Relaxed point defects in ThRhSn (P-62m)

Each is one defect in a periodic cell, named by the atoms that it adds and removes. Nearby atoms may have rearranged, and its site needn't be the most stable one. Unless it was free, the lattice is the bulk crystal's, which may come from another functional.

One Th vacancy (Rh18Sn18Th17), relaxed in LDA:
53
Lattice="7.4084 0 -8.1287 -3.7042 6.4158 -8.1287 3.7042 6.4158 8.1287" pbc="T T T"
Sn 1.852 6.416 -14.182
Rh 3.709 6.416 -12.186
Sn 4.593 4.823 -10.141
Sn 1.706 6.416 -10.079
Sn 4.593 8.008 -10.141
Th 5.874 2.646 -8.13
Th 2.091 3.795 -8.127
Rh 3.639 6.416 -8.124
Th 6.773 6.416 -8.122
Th 2.091 9.037 -8.127
Th 5.874 10.186 -8.13
Sn -2.713 4.878 -6.156
Sn 1.691 6.416 -6.169
Sn -2.713 7.954 -6.156
Rh 3.715 2.131 -6.106
Rh 7.408 4.277 -6.114
Sn 4.592 4.819 -6.108
Sn 4.592 8.013 -6.108
Rh 7.408 8.554 -6.114
Rh 3.715 10.701 -6.106
Rh 0.03 4.152 -6.001
Rh 0.03 8.68 -6.001
Th 5.885 2.658 -4.068
Th 2.164 3.756 -4.055
Rh 3.685 6.416 -4.075
Th 6.77 6.416 -4.101
Th 2.164 9.075 -4.055
Th 5.885 10.174 -4.068
Th -0.649 6.416 -4.028
Rh 3.742 2.263 -2.122
Sn 9.255 6.416 -2.082
Rh 3.742 10.568 -2.122
Sn 0.99 1.542 -1.97
Rh -0.01 4.284 -2.008
Rh 7.423 4.278 -2.042
Sn 4.652 4.842 -2.04
Sn 1.867 6.416 -2.017
Sn 4.652 7.989 -2.04
Rh -0.01 8.547 -2.008
Rh 7.423 8.554 -2.042
Sn 0.99 11.29 -1.97
Th 2.208 3.702 -0.002
Rh 3.716 6.416 -0.001
Th 6.805 6.416 -0.006
Rh 10.946 6.416 -0.003
Th 2.208 9.13 -0.002
Sn 4.65 4.84 2.032
Sn 1.876 6.416 2.02
Sn 4.65 7.991 2.032
Th 2.185 3.735 4.061
Rh 3.717 6.416 4.069
Th 6.77 6.416 4.067
Th 2.185 9.097 4.061
